Relaxed point defects in ZnSbInO5 (Cmc21)

Each is one defect in a periodic cell, named by the atoms that it adds and removes. Nearby atoms may have rearranged, and its site needn't be the most stable one. Unless it was free, the lattice is the bulk crystal's, which may come from another functional.

In in place of one O atom (In11O49Sb10Zn10, charge +3), loosely relaxed in r2SCAN:
80
Lattice="0 0 -10.2991 0 10.3911 0 9.824 5.1956 0" pbc="T T T"
O 0.001 6.963 -10.061
O 3.929 3.384 -9.942
O 5.895 8.581 -9.945
Sb 2.002 3.69 -9.696
Sb 5.878 3.761 -9.686
Sb 7.823 8.885 -9.698
Sb 3.947 8.96 -9.684
O 2.063 8.4 -9.265
O 7.763 13.597 -9.266
Sb -0.001 8.983 -9.19
O 0 3.735 -9.112
O 5.744 5.606 -9.118
O 9.816 5.766 -9.111
O 4.076 10.805 -9.114
O 2.057 5.532 -8.967
O 7.769 10.728 -8.968
In 0.002 5.742 -8.13
O 2.122 2.815 -7.895
O 7.701 8.009 -7.897
Zn 5.994 6.979 -7.784
O 4.251 8.085 -7.848
Zn 3.833 12.181 -7.778
O 5.577 13.283 -7.849
Zn 0.004 1.937 -7.742
Zn 2.678 6.965 -7.722
Zn 7.148 12.159 -7.718
O 1.63 5.844 -6.442
O 8.198 11.037 -6.441
O 9.818 5.812 -6.299
O 5.713 5.907 -6.228
O 4.119 11.105 -6.225
In 1.996 3.786 -5.897
In 0 9.009 -5.889
In 7.828 8.98 -5.898
O 0 3.108 -5.82
In 5.857 3.894 -5.83
O 2.022 8.283 -5.781
In 3.97 9.091 -5.83
O 7.804 13.476 -5.78
O 3.942 3.218 -5.475
O 5.883 8.412 -5.474
O 0.001 7.194 -4.586
Sb 0 1.464 -4.526
O 1.95 1.93 -4.495
Sb 1.92 6.695 -4.495
O 7.875 7.124 -4.49
Sb 7.907 11.887 -4.493
Sb 5.889 6.704 -4.431
Sb 3.934 11.901 -4.429
O 3.876 7.119 -4.321
O 5.949 12.316 -4.314
O 1.914 4.844 -4.01
O 7.909 10.036 -4.009
O 5.985 4.859 -3.883
O 0.003 10.019 -3.904
O 3.839 10.055 -3.881
O 0.002 2.347 -2.728
O 3.88 2.458 -2.677
O 1.794 7.557 -2.687
O 5.938 7.652 -2.678
O 8.036 12.75 -2.685
Zn 5.92 3.343 -2.607
Zn 1.916 3.398 -2.623
Zn 3.905 8.539 -2.606
Zn 0.001 8.585 -2.611
Zn 7.904 8.585 -2.623
O 1.752 4.618 -1.101
O 6.209 4.577 -1.138
O 3.612 9.773 -1.136
O 8.073 9.811 -1.103
In 0 1.115 -0.884
O 0.006 9.414 -0.852
In 5.909 6.597 -0.781
In 3.913 11.794 -0.779
In 1.903 6.66 -0.693
In 7.921 11.854 -0.692
O 3.89 7.266 -0.551
O 5.933 12.46 -0.554
O 1.845 2.058 -0.496
O 7.978 7.253 -0.5

In in place of one O atom (In11O49Sb10Zn10, charge +5), loosely relaxed in r2SCAN:
80
Lattice="0 0 -10.2991 0 10.3911 0 9.824 5.1956 0" pbc="T T T"
O 7.883 6.957 -10.144
O 3.974 3.315 -9.911
O 5.907 8.565 -9.849
Sb 5.889 3.664 -9.727
Sb 2.043 3.771 -9.684
Sb 3.942 8.936 -9.663
O 1.91 8.547 -9.477
Sb 7.831 8.926 -9.504
Sb 9.788 14.159 -9.477
O 0.064 3.299 -9.376
O 7.809 14.314 -9.154
O 2.248 5.608 -9.062
O 4.05 10.772 -9.091
O 7.861 10.811 -9.126
O 5.582 5.517 -9.017
In 7.457 5.958 -8.078
O 2.232 2.895 -7.864
O 9.628 5.347 -7.894
O 3.918 8.047 -7.876
O 9.751 12.98 -7.879
O 5.791 13.176 -7.907
Zn 0.405 2.036 -7.764
Zn 1.802 7.093 -7.776
Zn 4.019 12.158 -7.773
O 7.882 8.013 -7.738
Zn 7.72 12.175 -7.748
Zn 4.277 6.117 -7.64
O 5.914 5.788 -6.433
O 2.584 5.88 -6.373
O 7.615 10.946 -6.282
O 3.756 11.127 -6.186
In 0.023 8.96 -6.045
O 0.197 2.803 -5.865
In 2.076 3.876 -5.906
In 4.019 9.096 -5.921
In 5.888 3.719 -5.825
In 7.881 8.943 -5.847
O 7.869 13.512 -5.769
O 2.043 8.366 -5.743
O 5.9 8.348 -5.452
O 3.941 3.184 -5.378
O 7.96 6.872 -4.891
O 0.077 6.968 -4.947
Sb 7.957 11.84 -4.569
Sb 5.945 6.645 -4.499
Sb 2.016 6.742 -4.546
Sb 3.967 11.86 -4.362
Sb 0.032 1.561 -4.295
O 5.983 12.302 -4.311
O 3.958 7.106 -4.183
O 0.093 10.043 -4.194
O 1.952 1.962 -4.042
O 5.955 4.816 -3.968
O 1.823 4.886 -4.043
O 8.149 10 -3.954
O 4.03 10.015 -3.89
O 1.757 7.642 -2.754
O 8.135 12.761 -2.789
Zn 2.38 3.611 -2.685
O 6.147 7.494 -2.701
Zn 7.654 8.695 -2.671
O 4.049 2.47 -2.611
Zn 6.036 3.352 -2.626
O 9.389 7.559 -2.643
Zn 3.81 8.54 -2.629
Zn 0.021 8.713 -2.49
O 1.796 4.602 -1.15
O 6.131 4.601 -1.121
O 3.755 9.753 -1.14
O 8.14 9.523 -1.041
In 7.968 11.58 -0.908
In 5.885 6.63 -0.752
In 9.789 6.85 -0.753
O 9.817 15.173 -0.843
In 1.89 6.651 -0.746
In 3.96 11.76 -0.745
O 3.879 7.273 -0.551
O 6.09 12.43 -0.553
O 1.941 2.031 -0.363
O 9.721 12.605 -0.435

In in place of one O atom (In11O49Sb10Zn10, charge +2, atomic moments summing to 0.8 μB), loosely relaxed in r2SCAN:
80
Lattice="0 0 -10.2991 0 10.3911 0 9.824 5.1956 0" pbc="T T T"
O 0 7.025 -10.255
O 3.919 3.376 -9.902
O 5.904 8.574 -9.908
Sb 1.983 3.691 -9.681
Sb 5.865 3.774 -9.682
Sb 7.842 8.885 -9.685
Sb 3.958 8.966 -9.686
O 2.081 8.392 -9.297
O 7.743 13.594 -9.294
O 0.001 3.726 -9.158
Sb 9.821 14.205 -9.244
O 5.775 5.622 -9.112
O 9.807 5.798 -9.135
O 4.043 10.815 -9.118
O 2.078 5.544 -9.006
O 7.745 10.743 -9.015
In 9.817 11.105 -8.253
O 2.105 2.81 -7.887
O 7.715 8.018 -7.888
Zn 2.709 6.94 -7.762
Zn 5.99 7.014 -7.767
O 4.255 8.123 -7.84
Zn 7.1 12.125 -7.759
Zn 3.834 12.19 -7.768
O 5.564 13.316 -7.841
Zn 0.025 1.931 -7.748
O 2.174 5.821 -6.306
O 9.815 5.771 -6.321
O 7.683 11.024 -6.313
O 5.732 5.916 -6.22
O 4.125 11.106 -6.22
In 2.001 3.783 -5.872
In 7.824 8.98 -5.875
O 0 3.096 -5.834
In 5.864 3.902 -5.824
In 0 8.968 -5.837
In 3.96 9.093 -5.825
O 2.014 8.325 -5.692
O 7.809 13.521 -5.692
O 3.956 3.209 -5.46
O 5.871 8.411 -5.452
O 0.005 7.032 -4.709
Sb 0 1.445 -4.559
O 1.944 1.886 -4.552
Sb 1.966 6.659 -4.491
O 7.883 7.094 -4.529
Sb 7.865 11.86 -4.489
Sb 5.896 6.708 -4.419
Sb 3.93 11.901 -4.421
O 3.907 7.129 -4.216
O 5.922 12.326 -4.207
O 1.827 4.817 -3.945
O 5.965 4.865 -3.87
O 0.002 10.014 -3.893
O 7.981 10.018 -3.947
O 3.852 10.06 -3.871
O 0.004 2.331 -2.752
O 3.803 2.455 -2.671
O 1.783 7.566 -2.705
O 6.011 7.651 -2.667
O 8.061 12.766 -2.705
Zn 5.917 3.337 -2.608
Zn 1.876 3.381 -2.614
Zn 3.899 8.536 -2.61
Zn 0.017 8.572 -2.598
Zn 7.926 8.578 -2.618
O 1.762 4.596 -1.098
O 6.147 4.577 -1.145
O 3.67 9.773 -1.147
O 8.067 9.792 -1.101
In 9.822 6.347 -0.907
O 0.01 9.476 -0.891
In 5.923 6.605 -0.779
In 3.897 11.802 -0.781
In 1.926 6.637 -0.734
In 7.897 11.836 -0.738
O 3.908 7.266 -0.568
O 5.915 12.465 -0.574
O 1.849 2.053 -0.488
O 7.972 7.25 -0.496

In in place of one O atom (In11O49Sb10Zn10, charge +4, atomic moments summing to 0.7 μB), loosely relaxed in r2SCAN:
80
Lattice="0 0 -10.2991 0 10.3911 0 9.824 5.1956 0" pbc="T T T"
O 7.885 6.958 -10.142
O 3.974 3.321 -9.919
O 5.907 8.574 -9.858
Sb 5.89 3.664 -9.721
Sb 2.042 3.768 -9.684
Sb 3.944 8.932 -9.668
O 1.926 8.527 -9.493
Sb 7.831 8.931 -9.504
Sb 9.796 14.169 -9.481
O 0.064 3.301 -9.373
O 2.25 5.607 -9.063
O 4.045 10.771 -9.091
O 7.86 10.82 -9.129
O 7.803 14.305 -9.142
O 5.582 5.522 -9.018
In 7.46 5.954 -8.054
O 2.238 2.892 -7.867
O 9.628 5.354 -7.875
O 3.923 8.046 -7.876
O 9.761 12.98 -7.873
O 5.783 13.172 -7.901
Zn 0.399 2.042 -7.754
Zn 1.801 7.096 -7.775
Zn 4.018 12.157 -7.768
O 7.866 8.023 -7.739
Zn 7.745 12.19 -7.747
Zn 4.272 6.114 -7.641
O 5.89 5.79 -6.427
O 2.583 5.881 -6.372
O 7.613 10.951 -6.286
O 3.751 11.122 -6.185
In 0.023 8.991 -6.043
O 0.188 2.843 -5.868
In 2.072 3.878 -5.905
In 4.02 9.092 -5.92
In 5.886 3.72 -5.827
In 7.885 8.948 -5.845
O 7.867 13.515 -5.769
O 2.046 8.368 -5.739
O 3.939 3.184 -5.386
O 5.9 8.358 -5.45
O 7.947 6.868 -4.902
O 0.076 6.968 -4.948
Sb 7.956 11.844 -4.571
Sb 5.942 6.645 -4.498
Sb 2.013 6.743 -4.542
Sb 3.964 11.86 -4.362
Sb 0.034 1.536 -4.315
O 5.978 12.298 -4.315
O 3.959 7.104 -4.176
O 1.963 1.962 -4.05
O 0.084 10.01 -4.147
O 5.955 4.811 -3.965
O 1.83 4.886 -4.036
O 8.142 10.006 -3.951
O 4.031 10.013 -3.886
O 8.124 12.759 -2.786
Zn 2.371 3.597 -2.684
O 6.155 7.491 -2.698
O 1.758 7.637 -2.749
O 9.4 7.558 -2.661
Zn 7.672 8.682 -2.674
O 4.052 2.472 -2.608
Zn 6.04 3.348 -2.625
Zn 3.806 8.534 -2.624
Zn 0.015 8.717 -2.49
O 1.793 4.598 -1.151
O 6.138 4.597 -1.119
O 3.752 9.758 -1.143
O 8.142 9.524 -1.044
In 7.968 11.583 -0.908
O 9.816 15.17 -0.871
In 5.895 6.628 -0.751
In 9.785 6.843 -0.768
In 1.893 6.65 -0.746
In 3.96 11.763 -0.743
O 3.889 7.271 -0.573
O 6.085 12.426 -0.551
O 1.939 2.027 -0.366
O 9.724 12.604 -0.438

In in place of one Zn atom (In11O50Sb10Zn9, charge +1), loosely relaxed in r2SCAN:
80
Lattice="0 0 -10.2991 0 10.3911 0 9.824 5.1956 0" pbc="T T T"
Sb 2 3.731 -9.664
Sb 3.925 8.906 -9.651
Sb 7.829 8.927 -9.663
O 3.941 3.265 -9.57
Sb 5.905 3.71 -9.649
O 1.962 8.46 -9.573
O 5.888 8.463 -9.57
Sb 0.003 8.878 -9.639
O 7.867 13.657 -9.568
O 0.003 3.309 -9.539
O 0.005 0.353 -9.093
O 1.986 5.561 -9.089
O 5.912 5.552 -9.084
O 3.914 10.747 -9.086
O 7.843 10.757 -9.089
In 0.002 1.934 -7.765
O 2.002 2.827 -7.847
Zn 5.827 7.049 -7.821
Zn 1.979 7.056 -7.816
O 0.005 7.993 -7.844
O 3.924 8.008 -7.848
O 7.827 8.024 -7.846
Zn 4.003 12.242 -7.822
Zn 7.854 12.253 -7.815
O 5.904 13.201 -7.847
O 1.968 5.886 -6.28
O 5.918 5.884 -6.289
O 3.909 11.08 -6.288
O 7.863 11.083 -6.28
O 0.007 0.594 -6.241
In 5.899 3.849 -5.903
In 1.994 3.865 -5.875
In 0.003 8.961 -5.859
In 3.93 9.045 -5.903
In 7.834 9.061 -5.876
O 0.002 3.104 -5.76
O 3.94 3.183 -5.593
O 1.978 8.376 -5.587
O 5.887 8.378 -5.594
O 7.851 13.572 -5.587
Sb 0.001 1.452 -4.46
Sb 1.975 6.688 -4.481
Sb 5.899 6.681 -4.491
Sb 3.929 11.876 -4.49
Sb 7.853 11.884 -4.48
O 1.948 1.94 -4.439
O 0.002 7.124 -4.41
O 3.938 7.112 -4.403
O 7.88 7.135 -4.442
O 5.89 12.307 -4.405
O 1.925 4.837 -3.931
O 5.9 4.84 -3.933
O -0.001 10.019 -3.885
O 3.926 10.035 -3.933
O 7.901 10.034 -3.932
O -0.001 2.407 -2.705
O 3.909 2.389 -2.697
Zn 1.985 3.334 -2.669
Zn 5.887 3.335 -2.668
O 1.972 7.587 -2.692
O 5.919 7.584 -2.697
Zn 3.941 8.53 -2.668
Zn 7.84 8.532 -2.672
O 7.856 12.784 -2.692
Zn 0.004 8.502 -2.639
O 1.991 4.52 -1.152
O 7.837 9.715 -1.152
O 5.905 4.514 -1.142
O 3.924 9.71 -1.143
O 9.823 14.892 -1.122
In 0.002 1.338 -0.794
In 5.903 6.546 -0.757
In 1.976 6.557 -0.762
In 3.926 11.742 -0.758
In 7.852 11.753 -0.762
O 0.002 7.196 -0.464
O 3.94 7.211 -0.456
O 5.89 12.406 -0.455
O 1.95 2.017 -0.434
O 7.878 7.211 -0.428

In in place of one Sb atom (In11O50Sb9Zn10, charge -2), loosely relaxed in r2SCAN:
80
Lattice="0 0 -10.2991 0 10.3911 0 9.824 5.1956 0" pbc="T T T"
O 3.953 3.408 -9.919
O 5.855 8.578 -9.863
Sb 5.9 3.746 -9.68
Sb 3.913 8.946 -9.684
Sb 1.972 3.719 -9.639
Sb 7.849 8.897 -9.613
Sb 9.816 14.102 -9.56
O 1.971 8.496 -9.463
O 7.842 13.673 -9.427
O 0.002 3.285 -9.316
O 2.015 5.581 -9.108
O 5.763 5.593 -9.107
O 4.007 10.79 -9.094
O 7.805 10.757 -9.084
O 9.718 5.561 -9.041
O 2.246 2.869 -7.875
O 7.576 8.019 -7.863
O 4.029 8.071 -7.886
O 5.735 13.262 -7.895
Zn 1.987 7.041 -7.78
Zn 5.807 7.047 -7.792
O 0.021 7.908 -7.825
Zn 3.967 12.239 -7.779
Zn 7.83 12.238 -7.762
Zn 0.084 1.856 -7.691
O 0.44 0.516 -6.379
O 2.266 5.826 -6.292
O 7.566 10.982 -6.304
O 5.818 5.914 -6.241
O 4.034 11.138 -6.219
O 0.003 3.153 -6.044
In 1.969 3.789 -5.888
In 5.896 3.889 -5.888
In 0.007 8.983 -5.907
In 7.844 8.953 -5.9
In 3.911 9.121 -5.886
O 7.796 13.473 -5.781
O 2.039 8.309 -5.641
O 3.991 3.238 -5.505
O 5.794 8.414 -5.512
O 9.823 12.126 -4.842
Sb 7.871 11.823 -4.551
In 0.03 1.359 -4.495
Sb 1.963 6.642 -4.521
O 7.806 7.205 -4.486
Sb 5.895 6.724 -4.432
Sb 3.945 11.944 -4.41
O 2.045 2.061 -4.35
O 5.935 12.321 -4.255
O 3.91 7.076 -4.151
O 7.97 9.998 -3.951
O 9.603 14.976 -3.989
O 1.824 4.82 -3.944
O 5.953 4.863 -3.901
O 3.865 10.078 -3.885
Zn 1.8 3.315 -2.682
O 1.744 7.511 -2.728
Zn 8.012 8.495 -2.685
O 8.032 12.671 -2.734
O 3.978 2.447 -2.617
Zn 5.929 3.34 -2.635
O 5.957 7.638 -2.636
O 9.809 7.563 -2.556
Zn 3.959 8.541 -2.633
Zn 9.798 13.735 -2.609
O 3.735 9.777 -1.155
O 1.784 4.498 -1.14
O 6.157 4.569 -1.149
O 0.057 9.683 -1.065
O 8.024 9.676 -1.12
In 1.916 6.536 -0.781
In 5.894 6.606 -0.752
In 7.889 11.705 -0.763
In 9.808 6.531 -0.712
In 3.925 11.814 -0.746
O 3.867 7.258 -0.573
O 5.954 12.438 -0.526
O 1.933 1.989 -0.338
O 7.87 7.187 -0.336
O 9.81 12.398 -0.342

In in place of one Sb atom (In11O50Sb9Zn10, charge -1, atomic moments summing to 0.9 μB), loosely relaxed in r2SCAN:
80
Lattice="0 0 -10.2991 0 10.3911 0 9.824 5.1956 0" pbc="T T T"
O 3.961 3.403 -9.892
O 5.853 8.587 -9.858
Sb 5.912 3.755 -9.68
Sb 3.91 8.952 -9.698
Sb 1.985 3.715 -9.627
Sb 7.839 8.897 -9.599
Sb 9.822 14.088 -9.558
O 1.967 8.496 -9.495
O 7.856 13.699 -9.406
O 0.004 3.257 -9.298
O 2.009 5.576 -9.104
O 5.752 5.595 -9.105
O 4.029 10.789 -9.105
O 7.829 10.765 -9.088
O 9.8 5.573 -8.991
O 2.226 2.835 -7.865
O 7.576 8.02 -7.851
O 4.005 8.073 -7.892
O 5.764 13.265 -7.89
Zn 2.04 7.027 -7.779
Zn 5.798 7.046 -7.799
O 0.036 7.895 -7.837
Zn 3.998 12.237 -7.8
Zn 7.787 12.236 -7.766
Zn 0.114 1.859 -7.703
O 0.34 0.471 -6.393
O 2.295 5.821 -6.281
O 7.532 10.986 -6.3
O 5.791 5.926 -6.243
O 4.02 11.15 -6.229
O 0.002 3.084 -6.092
In 1.98 3.788 -5.886
In 5.895 3.903 -5.894
In 0.004 8.896 -5.911
In 7.829 8.957 -5.902
In 3.911 9.132 -5.901
O 7.796 13.476 -5.763
O 2.038 8.31 -5.634
O 3.998 3.253 -5.487
O 5.787 8.426 -5.496
O 9.82 12.102 -4.862
In 0.01 1.401 -4.477
Sb 1.965 6.634 -4.513
O 7.802 7.195 -4.499
Sb 7.863 11.816 -4.547
O 2.027 2.039 -4.392
Sb 5.887 6.728 -4.436
Sb 3.94 11.95 -4.419
O 5.933 12.313 -4.227
O 3.905 7.064 -4.13
O 1.781 4.807 -3.952
O 8.001 9.99 -3.959
O 9.686 14.986 -3.999
O 5.99 4.867 -3.906
O 3.862 10.084 -3.898
Zn 1.819 3.317 -2.68
O 1.722 7.505 -2.728
Zn 7.968 8.504 -2.683
O 8.059 12.689 -2.745
O 3.937 2.468 -2.626
Zn 5.905 3.358 -2.634
O 5.963 7.648 -2.64
O 9.798 7.582 -2.564
Zn 3.985 8.56 -2.641
Zn 9.81 13.74 -2.575
O 3.71 9.782 -1.166
O 1.775 4.484 -1.127
O 6.17 4.575 -1.147
O 8.028 9.659 -1.11
O 9.808 14.931 -1.039
In 1.923 6.525 -0.782
In 5.894 6.607 -0.753
In 7.894 11.692 -0.777
In 3.938 11.814 -0.754
In 9.812 6.583 -0.706
O 3.872 7.264 -0.579
O 5.966 12.451 -0.537
O 9.809 12.434 -0.4
O 1.944 1.979 -0.319
O 7.87 7.165 -0.286
